Relaxed structures: Fm-3m ScN(100) on Fm-3m MgO(100)

4 cells of ScN(100) on 5 of MgO(100), with [01-1] along [01-3]; the film is strained by +3.9% and +3.9% in the plane and −1.5% along its normal. The learned potential PET-MAD placed the film on the substrate, for up to three pairs of terminations. DFT then relaxed up to 6 Å on each side of the interface, with the rest of the substrate held and the rest of the film rigid, and the same atoms of each slab alone.

The interface (45 Mg, 40 N, 45 O and 40 Sc atoms), relaxed in r2SCAN+rVV10:
170
Lattice="2.9591 5.9181 0 -5.9181 2.9591 0 0 0 53.76" pbc="T T F"
O -1.482 1.479 7.29
Mg -2.962 2.959 7.306
Mg -0.003 2.959 7.306
O -4.441 4.438 7.29
O -1.482 4.438 7.29
O 1.477 4.438 7.29
Mg -2.962 5.918 7.306
Mg -0.003 5.918 7.306
Mg 2.956 5.918 7.306
O -1.482 7.397 7.29
Mg -1.482 1.479 9.394
O -2.962 2.958 9.413
O -0.003 2.959 9.413
Mg -4.441 4.439 9.394
Mg -1.482 4.439 9.394
Mg 1.477 4.439 9.394
O -2.962 5.918 9.413
O -0.003 5.918 9.413
O 2.956 5.918 9.413
Mg -1.482 7.397 9.394
O -1.481 1.479 11.506
Mg -2.961 2.959 11.488
Mg -0.002 2.959 11.488
O -4.44 4.438 11.506
O -1.481 4.438 11.506
O 1.478 4.438 11.506
Mg -2.961 5.918 11.488
Mg -0.002 5.918 11.488
Mg 2.957 5.918 11.488
O -1.481 7.397 11.506
O 0 0 13.588
Mg -1.48 1.48 13.588
O -2.959 2.959 13.588
O 0 2.959 13.588
Mg -4.439 4.439 13.588
Mg -1.48 4.439 13.588
Mg 1.48 4.439 13.588
O -2.959 5.918 13.588
O 0 5.918 13.588
Mg -1.48 7.398 13.588
Mg 0 0 15.681
O -1.48 1.48 15.681
Mg -2.959 2.959 15.681
Mg 0 2.959 15.681
O -4.439 4.439 15.681
O -1.48 4.439 15.681
O 1.48 4.439 15.681
Mg -2.959 5.918 15.681
Mg 0 5.918 15.681
O -1.48 7.398 15.681
O 0 0 17.773
Mg -1.48 1.48 17.773
O -2.959 2.959 17.773
O 0 2.959 17.773
Mg -4.439 4.439 17.773
Mg -1.48 4.439 17.773
Mg 1.48 4.439 17.773
O -2.959 5.918 17.773
O 0 5.918 17.773
Mg -1.48 7.398 17.773
O -1.481 1.473 19.874
Mg -5.909 2.955 19.872
Mg -2.96 2.961 19.87
Mg -0.005 2.963 19.872
O -4.436 4.448 19.874
O -1.486 4.439 19.866
O 1.482 4.437 19.874
Mg -2.955 5.926 19.869
Mg 0 5.909 19.869
O -1.469 7.396 19.868
O -5.884 2.945 21.945
Mg -1.498 1.453 21.957
O -2.96 2.968 21.974
O -0.028 2.979 21.96
Mg 1.486 4.432 21.986
Mg -4.421 4.479 21.965
Mg -1.495 4.458 21.968
O -2.933 5.931 21.988
O -0.017 5.891 21.985
Mg -1.457 7.37 21.978
O -1.474 1.417 23.987
Mg -0.077 2.914 24.008
Mg -5.856 2.996 23.957
Mg -2.978 2.964 24.033
O -4.462 4.512 24.025
O 1.505 4.443 24.067
Mg 0.061 5.842 24.205
Mg -2.97 6 24.248
O -1.395 7.411 24.199
O -1.55 4.403 24.271
Sc -1.854 4.342 26.669
N 0.091 5.316 26.712
N -2.851 6.447 26.708
Sc -0.854 7.346 26.709
N -1.167 2.25 26.776
Sc 0.994 2.682 26.806
N -4.425 3.522 26.791
Sc 2.212 5.936 26.827
Sc -1.349 2.194 28.9
N 0.919 2.853 28.907
Sc -4.286 3.56 28.917
N -2.05 4.341 28.895
Sc 0.116 5.146 28.9
N 2.284 5.837 28.897
Sc -2.852 6.525 28.903
N -0.661 7.334 28.9
N -1.342 2.144 31.11
Sc 0.873 2.863 31.106
N -4.32 3.611 31.115
Sc -2.078 4.353 31.112
N 0.123 5.11 31.106
Sc 2.336 5.839 31.106
N -2.834 6.569 31.107
Sc -0.625 7.311 31.11
Sc -1.353 2.136 33.302
N 0.867 2.876 33.302
Sc -4.312 3.615 33.302
N -2.092 4.355 33.302
Sc 0.127 5.095 33.302
N 2.346 5.835 33.302
Sc -2.832 6.574 33.302
N -0.613 7.314 33.302
N -1.353 2.136 35.521
Sc 0.867 2.876 35.521
N -4.312 3.615 35.521
Sc -2.092 4.355 35.521
N 0.127 5.095 35.521
Sc 2.346 5.835 35.521
N -2.832 6.574 35.521
Sc -0.613 7.314 35.521
Sc -1.353 2.136 37.739
N 0.867 2.876 37.739
Sc -4.312 3.615 37.739
N -2.092 4.355 37.739
Sc 0.127 5.095 37.739
N 2.346 5.835 37.739
Sc -2.832 6.574 37.739
N -0.613 7.314 37.739
N -1.353 2.136 39.958
Sc 0.867 2.876 39.958
N -4.312 3.615 39.958
Sc -2.092 4.355 39.958
N 0.127 5.095 39.958
Sc 2.346 5.835 39.958
N -2.832 6.574 39.958
Sc -0.613 7.314 39.958
Sc -1.353 2.136 42.177
N 0.867 2.876 42.177
Sc -4.312 3.615 42.177
N -2.092 4.355 42.177
Sc 0.127 5.095 42.177
N 2.346 5.835 42.177
Sc -2.832 6.574 42.177
N -0.613 7.314 42.177
N -1.356 2.136 44.384
Sc 0.871 2.878 44.37
N -4.315 3.615 44.384
Sc -2.088 4.357 44.37
N 0.124 5.095 44.384
Sc 2.351 5.837 44.37
N -2.836 6.574 44.384
Sc -0.608 7.316 44.37
Sc -1.352 2.136 46.492
N 0.866 2.876 46.524
Sc -4.311 3.616 46.492
N -2.093 4.355 46.524
Sc 0.128 5.096 46.492
N 2.346 5.835 46.524
Sc -2.831 6.575 46.492
N -0.613 7.314 46.524

The strained slab of Fm-3m ScN(100) alone (40 N and 40 Sc atoms), relaxed in r2SCAN+rVV10:
80
Lattice="2.9591 5.9181 0 -5.9181 2.9591 0 0 0 33.6" pbc="T T F"
N -1.338 2.136 6.917
Sc 0.882 2.874 6.928
N -4.298 3.616 6.917
Sc -2.077 4.354 6.928
N 0.141 5.095 6.917
Sc 2.362 5.833 6.928
N -2.818 6.575 6.917
Sc -0.597 7.313 6.928
N 0.881 2.875 9.048
N -2.078 4.354 9.048
N 2.361 5.834 9.048
N -0.598 7.314 9.048
Sc -1.337 2.135 9.053
Sc -4.296 3.614 9.053
Sc 0.143 5.094 9.053
Sc -2.817 6.573 9.053
N -1.338 2.135 11.265
Sc 0.882 2.874 11.26
N -4.297 3.615 11.265
Sc -2.077 4.353 11.26
N 0.142 5.095 11.265
Sc 2.362 5.833 11.26
N -2.817 6.574 11.265
Sc -0.597 7.312 11.26
Sc -1.337 2.134 13.455
N 0.882 2.874 13.455
Sc -4.296 3.614 13.455
N -2.077 4.354 13.455
Sc 0.142 5.093 13.455
N 2.361 5.833 13.455
Sc -2.817 6.573 13.455
N -0.598 7.313 13.455
N -1.337 2.134 15.674
Sc 0.882 2.874 15.674
N -4.296 3.614 15.674
Sc -2.077 4.354 15.674
N 0.142 5.093 15.674
Sc 2.361 5.833 15.674
N -2.817 6.573 15.674
Sc -0.598 7.313 15.674
Sc -1.337 2.134 17.892
N 0.882 2.874 17.892
Sc -4.296 3.614 17.892
N -2.077 4.354 17.892
Sc 0.142 5.093 17.892
N 2.361 5.833 17.892
Sc -2.817 6.573 17.892
N -0.598 7.313 17.892
N -1.337 2.134 20.111
Sc 0.882 2.874 20.111
N -4.296 3.614 20.111
Sc -2.077 4.354 20.111
N 0.142 5.093 20.111
Sc 2.361 5.833 20.111
N -2.817 6.573 20.111
Sc -0.598 7.313 20.111
Sc -1.337 2.134 22.329
N 0.882 2.874 22.329
Sc -4.296 3.614 22.329
N -2.077 4.354 22.329
Sc 0.142 5.093 22.329
N 2.361 5.833 22.329
Sc -2.817 6.573 22.329
N -0.598 7.313 22.329
N -1.341 2.135 24.537
Sc 0.886 2.876 24.523
N -4.3 3.614 24.537
Sc -2.073 4.356 24.523
N 0.139 5.093 24.537
Sc 2.366 5.835 24.523
N -2.82 6.573 24.537
Sc -0.593 7.315 24.523
Sc -1.337 2.135 26.645
Sc -4.296 3.615 26.645
Sc 0.143 5.094 26.645
Sc -2.816 6.574 26.645
N 0.881 2.874 26.677
N -2.078 4.354 26.677
N 2.361 5.834 26.677
N -0.598 7.313 26.677
